Relaxed surfaces of InHf3Ru4 (Im-3m)

Miller indices refer to the conventional cell with roughly a = 6.4 Å. A slab's termination, or an adsorbate's site, needn't be the most stable one. Unless it was free, the lattice is the bulk crystal's, which may come from another functional.

A (110) slab (6 Hf, 2 In and 8 Ru atoms), relaxed in r2SCAN with the first 8 atoms held:
16
Lattice="5.5664 0 0 -1.8555 5.2481 0 0 0 21.8174" pbc="T T F"
In 1.855 2.624 6.079
Hf 0 0 6.312
Ru 2.783 0 6.419
Ru -0.928 2.624 6.419
Ru 0.928 1.312 8.522
Hf 3.711 1.312 8.522
Hf 0 3.936 8.522
Ru 2.783 3.936 8.522
In 0 0 10.782
Ru 2.783 0 10.847
Ru -0.928 2.624 10.847
Hf 1.855 2.624 10.826
Hf 3.805 1.246 13.047
Ru 0.992 1.404 13.001
Ru 2.718 3.844 13.001
Hf -0.094 4.002 13.047

A (110) slab (6 Hf, 2 In and 8 Ru atoms), relaxed in r2SCAN with the first 8 atoms held:
16
Lattice="5.5664 0 0 -1.8555 5.2481 0 0 0 21.8174" pbc="T T F"
Hf 3.799 1.25 6.298
Ru 0.993 1.405 6.341
Ru 2.718 3.843 6.341
Hf -0.088 3.998 6.298
In 0 0 8.522
Ru 2.783 0 8.522
Ru -0.928 2.624 8.522
Hf 1.855 2.624 8.522
Ru 0.929 1.313 10.81
Hf 3.693 1.324 10.834
Hf 0.018 3.924 10.834
Ru 2.782 3.935 10.81
Ru 2.783 0 12.929
Ru -0.928 2.624 12.929
Hf 0 0 13.021
In 1.855 2.624 13.269

A (110) slab with CO added as an adsorbate (1 C, 6 Hf, 2 In, 1 O and 8 Ru atoms), relaxed in r2SCAN with the first 8 atoms held:
18
Lattice="5.5664 0 0 -1.8555 5.2481 0 0 0 21.8174" pbc="T T F"
In 1.855 2.624 6.079
Hf 0 0 6.312
Ru 2.783 0 6.419
Ru -0.928 2.624 6.419
Ru 0.928 1.312 8.522
Hf 3.711 1.312 8.522
Hf 0 3.936 8.522
Ru 2.783 3.936 8.522
In 5.55 0.004 10.761
Hf 1.858 2.629 10.789
Ru 2.769 0 10.893
Ru 4.619 2.622 10.898
Ru 0.954 1.394 13.02
Ru 2.649 3.929 13.032
Hf -0.09 4.061 13.063
Hf 3.805 1.237 13.172
C 1.903 2.471 14.267
O 3.043 2.508 14.865

A (110) slab with CO added as an adsorbate (1 C, 6 Hf, 2 In, 1 O and 8 Ru atoms), relaxed in r2SCAN with the first 8 atoms held:
18
Lattice="5.5664 0 0 -1.8555 5.2481 0 0 0 21.8174" pbc="T T F"
In 1.855 2.624 6.079
Hf 0 0 6.312
Ru 2.783 0 6.419
Ru -0.928 2.624 6.419
Ru 0.928 1.312 8.522
Hf 3.711 1.312 8.522
Hf 0 3.936 8.522
Ru 2.783 3.936 8.522
In 0.007 0.009 10.782
Hf 1.842 2.604 10.816
Ru 4.627 2.641 10.876
Ru 0.947 5.244 10.875
Ru 1.002 1.413 12.988
Hf 3.811 1.333 13.07
Hf -0.013 4.037 13.069
Ru 2.796 3.952 13.128
C 2.706 3.821 14.983
O 2.646 3.732 16.139
